Relaxed structures from a DFT study of these cases:
- a 2-atom Rh cluster on bare TiC(100)
- a single Rh adatom on bare TiC(100)
- a 3-atom Rh cluster on bare TiC(100)
- a 4-atom Rh cluster on bare TiC(100)
- a 5-atom Rh cluster on bare TiC(100)
- a 6-atom Rh cluster on bare TiC(100)

They can include metastable forms and reference structures, such as a clean host or a free molecule. Learned potentials proposed many of the starting structures, and made any amorphous part.

A slab (C52Rh5Ti52, net moment 5.2 μB), relaxed in r2SCAN+rVV10 with the first 52 atoms held:
109
Lattice="11.0156 0 0 0 11.0156 0 0 0 25" pbc="T T F"
C 0 0 2
Ti 2.118 0.424 2
C 4.237 0.847 2
Ti 6.355 1.271 2
C 8.474 1.695 2
Ti 10.592 2.118 2
C 1.695 2.542 2
Ti 3.813 2.966 2
C 5.932 3.389 2
Ti 8.05 3.813 2
C 10.168 4.237 2
Ti 1.271 4.66 2
C 3.389 5.084 2
Ti 5.508 5.508 2
C 7.626 5.932 2
Ti 9.745 6.355 2
C 0.847 6.779 2
Ti 2.966 7.202 2
C 5.084 7.626 2
Ti 7.202 8.05 2
C 9.321 8.474 2
Ti 0.424 8.897 2
C 2.542 9.321 2
Ti 4.66 9.745 2
C 6.779 10.168 2
Ti 8.897 10.592 2
Ti 0 0 4.16
C 2.118 0.424 4.16
Ti 4.237 0.847 4.16
C 6.355 1.271 4.16
Ti 8.474 1.695 4.16
C 10.592 2.118 4.16
Ti 1.695 2.542 4.16
C 3.813 2.966 4.16
Ti 5.932 3.389 4.16
C 8.05 3.813 4.16
Ti 10.168 4.237 4.16
C 1.271 4.66 4.16
Ti 3.389 5.084 4.16
C 5.508 5.508 4.16
Ti 7.626 5.932 4.16
C 9.745 6.355 4.16
Ti 0.847 6.779 4.16
C 2.966 7.202 4.16
Ti 5.084 7.626 4.16
C 7.202 8.05 4.16
Ti 9.321 8.474 4.16
C 0.424 8.897 4.16
Ti 2.542 9.321 4.16
C 4.66 9.745 4.16
Ti 6.779 10.168 4.16
C 8.897 10.592 4.16
Ti 2.119 0.419 6.323
C 4.249 0.84 6.319
Ti 6.357 1.268 6.291
C 8.467 1.692 6.323
Ti 10.588 2.118 6.323
C 1.695 2.542 6.301
Ti 3.818 2.966 6.323
C 5.938 3.393 6.322
Ti 8.048 3.816 6.291
C 10.156 4.244 6.319
Ti 1.271 4.665 6.323
C 3.397 5.096 6.319
Ti 5.508 5.511 6.291
C 7.625 5.934 6.316
Ti 9.741 6.356 6.291
C 0.844 6.786 6.322
Ti 2.969 7.204 6.291
C 5.086 7.627 6.316
Ti 7.202 8.05 6.289
C 9.319 8.473 6.316
Ti 0.421 8.896 6.291
C 2.545 9.314 6.322
Ti 4.664 9.744 6.291
C 6.78 10.166 6.316
Ti 8.897 10.588 6.291
C 11.008 11.003 6.319
C 2.129 0.386 8.447
Ti 4.287 0.813 8.416
Ti 8.441 1.682 8.402
C 10.554 2.108 8.446
Ti 1.695 2.542 8.391
C 3.851 2.976 8.446
Ti 5.963 3.402 8.402
Ti 10.118 4.271 8.416
C 1.261 4.698 8.446
Ti 3.423 5.134 8.416
Ti 7.617 5.945 8.395
Ti 0.835 6.811 8.402
Ti 5.098 7.635 8.395
Ti 9.307 8.464 8.395
Ti 2.555 9.289 8.402
Ti 6.788 10.154 8.395
Ti 10.982 10.966 8.416
C 6.365 1.261 8.503
C 8.04 3.823 8.503
C 5.512 5.524 8.504
C 9.728 6.36 8.504
C 2.976 7.213 8.503
C 7.202 8.05 8.497
C 0.413 8.887 8.503
C 4.677 9.74 8.504
C 8.893 10.575 8.504
Rh 2.061 0.715 10.388
Rh 10.883 2.175 10.388
Rh 3.521 2.909 10.387
Rh 1.327 4.369 10.387
Rh 1.694 2.542 12.095

A slab (C52Rh5Ti52, net moment 2 μB), relaxed in r2SCAN+rVV10 with the first 52 atoms held:
109
Lattice="11.0156 0 0 0 11.0156 0 0 0 25" pbc="T T F"
C 0 0 2
Ti 2.118 0.424 2
C 4.237 0.847 2
Ti 6.355 1.271 2
C 8.474 1.695 2
Ti 10.592 2.118 2
C 1.695 2.542 2
Ti 3.813 2.966 2
C 5.932 3.389 2
Ti 8.05 3.813 2
C 10.168 4.237 2
Ti 1.271 4.66 2
C 3.389 5.084 2
Ti 5.508 5.508 2
C 7.626 5.932 2
Ti 9.745 6.355 2
C 0.847 6.779 2
Ti 2.966 7.202 2
C 5.084 7.626 2
Ti 7.202 8.05 2
C 9.321 8.474 2
Ti 0.424 8.897 2
C 2.542 9.321 2
Ti 4.66 9.745 2
C 6.779 10.168 2
Ti 8.897 10.592 2
Ti 0 0 4.16
C 2.118 0.424 4.16
Ti 4.237 0.847 4.16
C 6.355 1.271 4.16
Ti 8.474 1.695 4.16
C 10.592 2.118 4.16
Ti 1.695 2.542 4.16
C 3.813 2.966 4.16
Ti 5.932 3.389 4.16
C 8.05 3.813 4.16
Ti 10.168 4.237 4.16
C 1.271 4.66 4.16
Ti 3.389 5.084 4.16
C 5.508 5.508 4.16
Ti 7.626 5.932 4.16
C 9.745 6.355 4.16
Ti 0.847 6.779 4.16
C 2.966 7.202 4.16
Ti 5.084 7.626 4.16
C 7.202 8.05 4.16
Ti 9.321 8.474 4.16
C 0.424 8.897 4.16
Ti 2.542 9.321 4.16
C 4.66 9.745 4.16
Ti 6.779 10.168 4.16
C 8.897 10.592 4.16
Ti 2.123 0.424 6.193
C 0.014 0.005 6.289
C 4.226 0.845 6.341
Ti 6.37 1.278 6.285
C 8.468 1.702 6.334
Ti 10.602 2.119 6.316
C 1.699 2.535 6.324
Ti 3.804 2.954 6.323
C 5.932 3.391 6.331
Ti 8.053 3.815 6.289
C 10.162 4.242 6.324
Ti 1.266 4.677 6.273
C 3.392 5.083 6.326
Ti 5.51 5.503 6.289
C 7.625 5.932 6.316
Ti 9.739 6.361 6.288
C 0.845 6.776 6.322
Ti 2.974 7.185 6.274
C 5.088 7.622 6.328
Ti 7.2 8.046 6.292
C 9.318 8.465 6.331
Ti 0.434 8.901 6.317
C 2.542 9.328 6.324
Ti 4.647 9.75 6.323
C 6.773 10.165 6.339
Ti 8.884 10.588 6.314
Ti 4.399 0.884 8.445
Ti 8.448 1.738 8.437
Ti 1.641 2.727 8.422
Ti 5.963 3.423 8.406
Ti 10.136 4.281 8.399
Ti 3.405 5.113 8.405
Ti 7.621 5.931 8.393
Ti 0.836 6.742 8.399
Ti 5.113 7.584 8.407
Ti 9.3 8.422 8.433
Ti 2.566 9.129 8.422
Ti 6.782 10.143 8.413
Ti 10.9 10.995 8.355
C 6.364 1.281 8.518
C 10.589 2.163 8.536
C 8.041 3.821 8.507
C 1.258 4.689 8.488
C 5.513 5.509 8.505
C 9.734 6.354 8.503
C 2.974 7.169 8.493
C 7.202 8.035 8.518
C 0.437 8.864 8.539
C 8.875 10.584 8.458
C 3.826 2.982 8.587
C 4.678 9.727 8.577
Rh 0.389 1.427 10.316
Rh 3.094 2.077 10.321
Rh 0.912 9.852 10.32
Rh 3.662 10.289 10.314
Rh 9.3 10.664 10.356
C 2.093 0.418 10.528

A slab (C52Rh5Ti52, net moment 0.9 μB), relaxed in RPBE with the first 52 atoms held:
109
Lattice="11.0156 0 0 0 11.0156 0 0 0 25" pbc="T T F"
C 0 0 2
Ti 2.118 0.424 2
C 4.237 0.847 2
Ti 6.355 1.271 2
C 8.474 1.695 2
Ti 10.592 2.118 2
C 1.695 2.542 2
Ti 3.813 2.966 2
C 5.932 3.389 2
Ti 8.05 3.813 2
C 10.168 4.237 2
Ti 1.271 4.66 2
C 3.389 5.084 2
Ti 5.508 5.508 2
C 7.626 5.932 2
Ti 9.745 6.355 2
C 0.847 6.779 2
Ti 2.966 7.202 2
C 5.084 7.626 2
Ti 7.202 8.05 2
C 9.321 8.474 2
Ti 0.424 8.897 2
C 2.542 9.321 2
Ti 4.66 9.745 2
C 6.779 10.168 2
Ti 8.897 10.592 2
Ti 0 0 4.16
C 2.118 0.424 4.16
Ti 4.237 0.847 4.16
C 6.355 1.271 4.16
Ti 8.474 1.695 4.16
C 10.592 2.118 4.16
Ti 1.695 2.542 4.16
C 3.813 2.966 4.16
Ti 5.932 3.389 4.16
C 8.05 3.813 4.16
Ti 10.168 4.237 4.16
C 1.271 4.66 4.16
Ti 3.389 5.084 4.16
C 5.508 5.508 4.16
Ti 7.626 5.932 4.16
C 9.745 6.355 4.16
Ti 0.847 6.779 4.16
C 2.966 7.202 4.16
Ti 5.084 7.626 4.16
C 7.202 8.05 4.16
Ti 9.321 8.474 4.16
C 0.424 8.897 4.16
Ti 2.542 9.321 4.16
C 4.66 9.745 4.16
Ti 6.779 10.168 4.16
C 8.897 10.592 4.16
Ti 2.122 0.422 6.312
Ti 6.348 1.271 6.338
C 8.474 1.69 6.325
Ti 10.601 2.117 6.338
C 1.699 2.543 6.348
Ti 3.812 2.966 6.309
C 5.92 3.394 6.349
Ti 8.05 3.823 6.349
C 10.175 4.244 6.342
Ti 1.274 4.661 6.313
C 3.389 5.086 6.335
Ti 5.504 5.513 6.311
Ti 9.743 6.352 6.346
C 0.851 6.781 6.35
Ti 2.966 7.204 6.306
C 5.079 7.625 6.338
Ti 7.2 8.046 6.318
Ti 0.426 8.893 6.316
C 2.545 9.319 6.337
Ti 4.655 9.744 6.31
Ti 8.898 10.589 6.34
C 4.235 0.845 6.351
C 7.62 5.938 6.35
C 9.321 8.471 6.369
C 6.772 10.162 6.353
C 0.012 11.01 6.353
Ti 8.476 1.689 8.442
Ti 3.38 5.098 8.434
Ti 5.057 7.626 8.438
Ti 2.554 9.309 8.438
Ti 4.196 0.833 8.46
C 10.629 2.12 8.547
Ti 1.743 2.553 8.456
Ti 5.852 3.437 8.457
C 8.024 3.807 8.5
Ti 10.236 4.261 8.477
Ti 7.564 5.976 8.501
Ti 0.899 6.791 8.454
Ti 9.325 8.47 8.475
Ti 6.726 10.103 8.459
Ti 0.077 10.969 8.463
C 2.141 0.408 8.572
C 6.333 1.264 8.567
C 3.8 2.977 8.571
C 1.299 4.665 8.558
C 5.481 5.518 8.569
C 9.764 6.381 8.582
C 2.961 7.205 8.562
C 7.165 8.049 8.565
C 0.449 8.899 8.587
C 4.654 9.732 8.577
C 8.906 10.564 8.556
Rh 8.11 3.646 10.407
Rh 9.477 5.884 10.44
Rh 8.844 10.978 10.446
Rh 6.663 1.433 10.461
Rh 10.288 2.151 10.453

A slab (C52Rh5Ti52), relaxed in PBEsol with the first 52 atoms held:
109
Lattice="11.0156 0 0 0 11.0156 0 0 0 25" pbc="T T F"
C 0 0 2
Ti 2.118 0.424 2
C 4.237 0.847 2
Ti 6.355 1.271 2
C 8.474 1.695 2
Ti 10.592 2.118 2
C 1.695 2.542 2
Ti 3.813 2.966 2
C 5.932 3.389 2
Ti 8.05 3.813 2
C 10.168 4.237 2
Ti 1.271 4.66 2
C 3.389 5.084 2
Ti 5.508 5.508 2
C 7.626 5.932 2
Ti 9.745 6.355 2
C 0.847 6.779 2
Ti 2.966 7.202 2
C 5.084 7.626 2
Ti 7.202 8.05 2
C 9.321 8.474 2
Ti 0.424 8.897 2
C 2.542 9.321 2
Ti 4.66 9.745 2
C 6.779 10.168 2
Ti 8.897 10.592 2
Ti 0 0 4.16
C 2.118 0.424 4.16
Ti 4.237 0.847 4.16
C 6.355 1.271 4.16
Ti 8.474 1.695 4.16
C 10.592 2.118 4.16
Ti 1.695 2.542 4.16
C 3.813 2.966 4.16
Ti 5.932 3.389 4.16
C 8.05 3.813 4.16
Ti 10.168 4.237 4.16
C 1.271 4.66 4.16
Ti 3.389 5.084 4.16
C 5.508 5.508 4.16
Ti 7.626 5.932 4.16
C 9.745 6.355 4.16
Ti 0.847 6.779 4.16
C 2.966 7.202 4.16
Ti 5.084 7.626 4.16
C 7.202 8.05 4.16
Ti 9.321 8.474 4.16
C 0.424 8.897 4.16
Ti 2.542 9.321 4.16
C 4.66 9.745 4.16
Ti 6.779 10.168 4.16
C 8.897 10.592 4.16
Ti 2.123 0.421 6.267
C 4.234 0.845 6.3
Ti 6.345 1.27 6.287
C 8.474 1.689 6.262
Ti 10.605 2.116 6.284
C 1.701 2.543 6.297
Ti 3.811 2.966 6.265
C 5.917 3.395 6.295
Ti 8.048 3.826 6.291
C 10.177 4.245 6.285
Ti 1.276 4.662 6.267
C 3.388 5.087 6.284
Ti 5.503 5.514 6.265
C 7.619 5.94 6.297
Ti 9.745 6.354 6.296
C 0.852 6.782 6.298
Ti 2.966 7.204 6.262
C 5.078 7.625 6.286
Ti 7.199 8.046 6.272
C 9.321 8.471 6.317
Ti 0.426 8.892 6.272
C 2.545 9.318 6.286
Ti 4.655 9.743 6.265
C 6.771 10.161 6.3
Ti 8.898 10.585 6.289
C 0.014 11.009 6.299
Ti 8.477 1.692 8.323
Ti 3.379 5.098 8.342
Ti 5.057 7.627 8.345
Ti 2.553 9.309 8.345
Ti 4.197 0.833 8.368
C 6.331 1.265 8.448
C 10.633 2.12 8.425
Ti 1.743 2.552 8.365
Ti 5.853 3.436 8.363
C 8.02 3.809 8.382
Ti 10.238 4.256 8.371
Ti 7.561 5.975 8.4
Ti 0.897 6.791 8.362
Ti 9.323 8.47 8.385
Ti 6.728 10.105 8.366
C 8.906 10.562 8.438
Ti 0.075 10.971 8.37
C 2.14 0.408 8.468
C 3.8 2.977 8.466
C 1.299 4.665 8.455
C 5.481 5.517 8.464
C 9.765 6.382 8.468
C 2.96 7.206 8.457
C 7.163 8.049 8.462
C 0.449 8.9 8.48
C 4.655 9.731 8.471
Rh 8.841 0.01 10.279
Rh 6.713 1.451 10.297
Rh 10.248 2.152 10.285
Rh 8.132 3.619 10.25
Rh 9.445 5.83 10.269

A slab (C52Rh5Ti52, net moment 3.1 μB), relaxed in RPBE with the first 52 atoms held:
109
Lattice="11.0156 0 0 0 11.0156 0 0 0 25" pbc="T T F"
C 0 0 2
Ti 2.118 0.424 2
C 4.237 0.847 2
Ti 6.355 1.271 2
C 8.474 1.695 2
Ti 10.592 2.118 2
C 1.695 2.542 2
Ti 3.813 2.966 2
C 5.932 3.389 2
Ti 8.05 3.813 2
C 10.168 4.237 2
Ti 1.271 4.66 2
C 3.389 5.084 2
Ti 5.508 5.508 2
C 7.626 5.932 2
Ti 9.745 6.355 2
C 0.847 6.779 2
Ti 2.966 7.202 2
C 5.084 7.626 2
Ti 7.202 8.05 2
C 9.321 8.474 2
Ti 0.424 8.897 2
C 2.542 9.321 2
Ti 4.66 9.745 2
C 6.779 10.168 2
Ti 8.897 10.592 2
Ti 0 0 4.16
C 2.118 0.424 4.16
Ti 4.237 0.847 4.16
C 6.355 1.271 4.16
Ti 8.474 1.695 4.16
C 10.592 2.118 4.16
Ti 1.695 2.542 4.16
C 3.813 2.966 4.16
Ti 5.932 3.389 4.16
C 8.05 3.813 4.16
Ti 10.168 4.237 4.16
C 1.271 4.66 4.16
Ti 3.389 5.084 4.16
C 5.508 5.508 4.16
Ti 7.626 5.932 4.16
C 9.745 6.355 4.16
Ti 0.847 6.779 4.16
C 2.966 7.202 4.16
Ti 5.084 7.626 4.16
C 7.202 8.05 4.16
Ti 9.321 8.474 4.16
C 0.424 8.897 4.16
Ti 2.542 9.321 4.16
C 4.66 9.745 4.16
Ti 6.779 10.168 4.16
C 8.897 10.592 4.16
C 4.249 0.841 6.349
Ti 6.357 1.269 6.319
C 1.695 2.542 6.336
Ti 8.049 3.815 6.319
C 10.156 4.244 6.348
C 3.396 5.096 6.349
Ti 5.506 5.51 6.317
C 7.624 5.934 6.34
Ti 9.742 6.354 6.317
Ti 2.968 7.204 6.319
C 5.086 7.628 6.34
Ti 7.202 8.05 6.311
C 9.319 8.472 6.34
Ti 0.422 8.896 6.319
Ti 4.663 9.746 6.317
C 6.781 10.166 6.34
Ti 8.899 10.589 6.317
C 11.009 11.003 6.349
Ti 2.119 0.419 6.353
C 8.468 1.692 6.352
Ti 10.587 2.118 6.353
Ti 3.818 2.966 6.353
C 5.937 3.392 6.352
Ti 1.271 4.665 6.353
C 0.845 6.784 6.352
C 2.545 9.316 6.352
Ti 7.614 5.949 8.443
Ti 5.101 7.638 8.443
Ti 9.303 8.462 8.443
Ti 6.791 10.151 8.443
C 2.127 0.39 8.517
Ti 4.297 0.807 8.484
Ti 8.438 1.68 8.462
C 10.558 2.109 8.517
Ti 1.695 2.542 8.457
C 3.847 2.975 8.517
Ti 5.968 3.404 8.462
Ti 10.108 4.277 8.484
C 1.262 4.694 8.517
Ti 3.43 5.144 8.484
Ti 0.833 6.815 8.462
Ti 2.557 9.285 8.462
Ti 10.975 10.955 8.484
C 6.37 1.257 8.57
C 8.035 3.827 8.57
C 5.516 5.53 8.569
C 9.723 6.363 8.57
C 2.979 7.218 8.57
C 7.203 8.05 8.564
C 0.41 8.882 8.57
C 4.683 9.737 8.569
C 8.889 10.57 8.57
Rh 2.075 0.658 10.444
Rh 10.826 2.163 10.444
Rh 3.579 2.922 10.444
Rh 1.316 4.426 10.444
Rh 1.695 2.542 12.13

A slab (C52Rh5Ti52, net moment 1.8 μB), relaxed in PBEsol with the first 52 atoms held:
109
Lattice="11.0156 0 0 0 11.0156 0 0 0 25" pbc="T T F"
C 0 0 2
Ti 2.118 0.424 2
C 4.237 0.847 2
Ti 6.355 1.271 2
C 8.474 1.695 2
Ti 10.592 2.118 2
C 1.695 2.542 2
Ti 3.813 2.966 2
C 5.932 3.389 2
Ti 8.05 3.813 2
C 10.168 4.237 2
Ti 1.271 4.66 2
C 3.389 5.084 2
Ti 5.508 5.508 2
C 7.626 5.932 2
Ti 9.745 6.355 2
C 0.847 6.779 2
Ti 2.966 7.202 2
C 5.084 7.626 2
Ti 7.202 8.05 2
C 9.321 8.474 2
Ti 0.424 8.897 2
C 2.542 9.321 2
Ti 4.66 9.745 2
C 6.779 10.168 2
Ti 8.897 10.592 2
Ti 0 0 4.16
C 2.118 0.424 4.16
Ti 4.237 0.847 4.16
C 6.355 1.271 4.16
Ti 8.474 1.695 4.16
C 10.592 2.118 4.16
Ti 1.695 2.542 4.16
C 3.813 2.966 4.16
Ti 5.932 3.389 4.16
C 8.05 3.813 4.16
Ti 10.168 4.237 4.16
C 1.271 4.66 4.16
Ti 3.389 5.084 4.16
C 5.508 5.508 4.16
Ti 7.626 5.932 4.16
C 9.745 6.355 4.16
Ti 0.847 6.779 4.16
C 2.966 7.202 4.16
Ti 5.084 7.626 4.16
C 7.202 8.05 4.16
Ti 9.321 8.474 4.16
C 0.424 8.897 4.16
Ti 2.542 9.321 4.16
C 4.66 9.745 4.16
Ti 6.779 10.168 4.16
C 8.897 10.592 4.16
Ti 2.119 0.416 6.294
C 4.251 0.839 6.295
Ti 6.357 1.269 6.273
C 8.468 1.692 6.301
Ti 10.585 2.118 6.294
C 1.695 2.542 6.273
Ti 3.821 2.966 6.294
C 5.938 3.392 6.301
Ti 8.048 3.815 6.273
C 10.154 4.245 6.296
Ti 1.27 4.668 6.294
C 3.397 5.098 6.295
Ti 5.506 5.511 6.271
C 7.624 5.934 6.288
Ti 9.741 6.353 6.271
C 0.845 6.785 6.301
Ti 2.968 7.204 6.273
C 5.086 7.629 6.288
Ti 7.202 8.05 6.265
C 9.319 8.471 6.288
Ti 0.422 8.895 6.273
C 2.545 9.315 6.301
Ti 4.664 9.746 6.271
C 6.781 10.166 6.288
Ti 8.899 10.589 6.271
C 11.008 11.001 6.296
Ti 1.695 2.542 8.344
Ti 7.614 5.949 8.349
Ti 5.101 7.639 8.349
Ti 9.304 8.461 8.349
Ti 6.791 10.151 8.349
C 2.127 0.389 8.402
Ti 4.298 0.806 8.391
Ti 8.438 1.68 8.372
C 10.557 2.109 8.402
C 3.848 2.975 8.401
Ti 5.968 3.404 8.372
Ti 10.107 4.278 8.391
C 1.262 4.696 8.401
Ti 3.43 5.146 8.391
Ti 0.833 6.815 8.372
Ti 2.557 9.285 8.372
Ti 10.975 10.954 8.391
C 6.371 1.256 8.464
C 8.034 3.828 8.464
C 5.516 5.531 8.462
C 9.721 6.363 8.462
C 2.98 7.218 8.464
C 7.203 8.05 8.456
C 0.409 8.881 8.464
C 4.684 9.737 8.462
C 8.889 10.568 8.462
Rh 2.071 0.681 10.274
Rh 10.85 2.167 10.274
Rh 3.557 2.916 10.273
Rh 1.322 4.404 10.273
Rh 1.696 2.542 11.891

A slab (C52Rh6Ti52), relaxed in r2SCAN+rVV10 with the first 52 atoms held:
110
Lattice="11.0156 0 0 0 11.0156 0 0 0 25" pbc="T T F"
C 0 0 2
Ti 2.118 0.424 2
C 4.237 0.847 2
Ti 6.355 1.271 2
C 8.474 1.695 2
Ti 10.592 2.118 2
C 1.695 2.542 2
Ti 3.813 2.966 2
C 5.932 3.389 2
Ti 8.05 3.813 2
C 10.168 4.237 2
Ti 1.271 4.66 2
C 3.389 5.084 2
Ti 5.508 5.508 2
C 7.626 5.932 2
Ti 9.745 6.355 2
C 0.847 6.779 2
Ti 2.966 7.202 2
C 5.084 7.626 2
Ti 7.202 8.05 2
C 9.321 8.474 2
Ti 0.424 8.897 2
C 2.542 9.321 2
Ti 4.66 9.745 2
C 6.779 10.168 2
Ti 8.897 10.592 2
Ti 0 0 4.16
C 2.118 0.424 4.16
Ti 4.237 0.847 4.16
C 6.355 1.271 4.16
Ti 8.474 1.695 4.16
C 10.592 2.118 4.16
Ti 1.695 2.542 4.16
C 3.813 2.966 4.16
Ti 5.932 3.389 4.16
C 8.05 3.813 4.16
Ti 10.168 4.237 4.16
C 1.271 4.66 4.16
Ti 3.389 5.084 4.16
C 5.508 5.508 4.16
Ti 7.626 5.932 4.16
C 9.745 6.355 4.16
Ti 0.847 6.779 4.16
C 2.966 7.202 4.16
Ti 5.084 7.626 4.16
C 7.202 8.05 4.16
Ti 9.321 8.474 4.16
C 0.424 8.897 4.16
Ti 2.542 9.321 4.16
C 4.66 9.745 4.16
Ti 6.779 10.168 4.16
C 8.897 10.592 4.16
Ti 2.111 0.413 6.303
C 4.245 0.844 6.284
Ti 6.36 1.273 6.312
C 8.474 1.695 6.341
Ti 10.587 2.116 6.312
C 1.686 2.545 6.284
Ti 3.821 2.977 6.303
C 5.942 3.401 6.322
Ti 8.05 3.814 6.289
C 10.161 4.241 6.328
Ti 1.27 4.665 6.312
C 3.393 5.096 6.32
Ti 5.513 5.516 6.282
C 7.627 5.938 6.312
Ti 9.743 6.358 6.284
C 0.845 6.777 6.324
Ti 2.966 7.202 6.287
C 5.087 7.628 6.324
Ti 7.204 8.047 6.284
C 9.32 8.468 6.313
Ti 0.418 8.889 6.282
C 2.538 9.309 6.32
Ti 4.662 9.74 6.312
C 6.786 10.164 6.328
Ti 8.897 10.591 6.289
C 11.006 11.004 6.322
C 2.109 0.406 8.418
Ti 4.239 0.847 8.365
Ti 8.474 1.695 8.428
Ti 1.692 2.542 8.365
C 3.823 2.983 8.418
Ti 5.974 3.461 8.412
Ti 10.111 4.283 8.406
Ti 3.429 5.146 8.407
Ti 7.633 5.952 8.389
Ti 0.83 6.8 8.407
Ti 5.102 7.605 8.407
Ti 9.314 8.453 8.389
Ti 2.503 9.259 8.407
Ti 6.836 10.122 8.406
Ti 10.973 10.944 8.412
C 6.384 1.278 8.509
C 10.563 2.111 8.509
C 8.046 3.844 8.511
C 1.262 4.679 8.505
C 5.518 5.534 8.5
C 9.733 6.354 8.508
C 2.966 7.202 8.509
C 7.214 8.052 8.508
C 0.414 8.871 8.5
C 4.67 9.726 8.505
C 8.901 10.561 8.511
Rh 2.239 0.605 10.32
Rh 3.693 2.785 10.32
Rh 5.836 1.319 10.37
Rh 0.095 2.071 10.37
Rh 1.517 4.205 10.37
Rh 4.415 10.201 10.37

A slab (C52Rh6Ti52, net moment 5 μB), relaxed in r2SCAN+rVV10 with the first 52 atoms held:
110
Lattice="11.0156 0 0 0 11.0156 0 0 0 25" pbc="T T F"
C 0 0 2
Ti 2.118 0.424 2
C 4.237 0.847 2
Ti 6.355 1.271 2
C 8.474 1.695 2
Ti 10.592 2.118 2
C 1.695 2.542 2
Ti 3.813 2.966 2
C 5.932 3.389 2
Ti 8.05 3.813 2
C 10.168 4.237 2
Ti 1.271 4.66 2
C 3.389 5.084 2
Ti 5.508 5.508 2
C 7.626 5.932 2
Ti 9.745 6.355 2
C 0.847 6.779 2
Ti 2.966 7.202 2
C 5.084 7.626 2
Ti 7.202 8.05 2
C 9.321 8.474 2
Ti 0.424 8.897 2
C 2.542 9.321 2
Ti 4.66 9.745 2
C 6.779 10.168 2
Ti 8.897 10.592 2
Ti 0 0 4.16
C 2.118 0.424 4.16
Ti 4.237 0.847 4.16
C 6.355 1.271 4.16
Ti 8.474 1.695 4.16
C 10.592 2.118 4.16
Ti 1.695 2.542 4.16
C 3.813 2.966 4.16
Ti 5.932 3.389 4.16
C 8.05 3.813 4.16
Ti 10.168 4.237 4.16
C 1.271 4.66 4.16
Ti 3.389 5.084 4.16
C 5.508 5.508 4.16
Ti 7.626 5.932 4.16
C 9.745 6.355 4.16
Ti 0.847 6.779 4.16
C 2.966 7.202 4.16
Ti 5.084 7.626 4.16
C 7.202 8.05 4.16
Ti 9.321 8.474 4.16
C 0.424 8.897 4.16
Ti 2.542 9.321 4.16
C 4.66 9.745 4.16
Ti 6.779 10.168 4.16
C 8.897 10.592 4.16
Ti 2.114 0.416 6.315
C 4.245 0.835 6.306
Ti 6.352 1.271 6.32
C 8.469 1.694 6.338
Ti 10.59 2.119 6.322
C 1.691 2.541 6.299
Ti 3.82 2.965 6.323
C 5.939 3.397 6.319
Ti 8.05 3.817 6.295
C 10.159 4.246 6.319
Ti 1.27 4.664 6.32
C 3.397 5.096 6.316
Ti 5.509 5.51 6.289
C 7.627 5.936 6.315
Ti 9.745 6.356 6.289
C 0.844 6.785 6.32
Ti 2.967 7.203 6.285
C 5.086 7.624 6.311
Ti 7.204 8.049 6.285
C 9.32 8.474 6.315
Ti 0.421 8.895 6.288
C 2.542 9.311 6.316
Ti 4.663 9.744 6.289
C 6.782 10.164 6.325
Ti 8.898 10.59 6.296
C 11.008 11.003 6.32
C 2.128 0.377 8.435
Ti 4.237 0.778 8.419
Ti 8.482 1.696 8.418
Ti 1.689 2.539 8.387
C 3.824 2.99 8.422
Ti 5.97 3.451 8.432
Ti 10.124 4.278 8.425
C 1.27 4.697 8.447
Ti 3.417 5.143 8.411
Ti 7.627 5.953 8.393
Ti 0.835 6.81 8.401
Ti 5.092 7.631 8.388
Ti 9.315 8.464 8.394
Ti 2.55 9.276 8.395
Ti 6.792 10.116 8.407
Ti 10.991 10.962 8.425
C 6.371 1.258 8.503
C 10.555 2.107 8.452
C 8.053 3.848 8.499
C 5.518 5.527 8.498
C 9.732 6.364 8.501
C 2.974 7.208 8.494
C 7.204 8.056 8.492
C 0.413 8.882 8.502
C 4.663 9.713 8.489
C 8.896 10.572 8.516
Rh 5.897 1.506 10.338
Rh 3.676 2.804 10.346
Rh 2.109 0.692 10.384
Rh 10.929 2.163 10.39
Rh 1.378 4.336 10.364
Rh 1.805 2.548 12.058
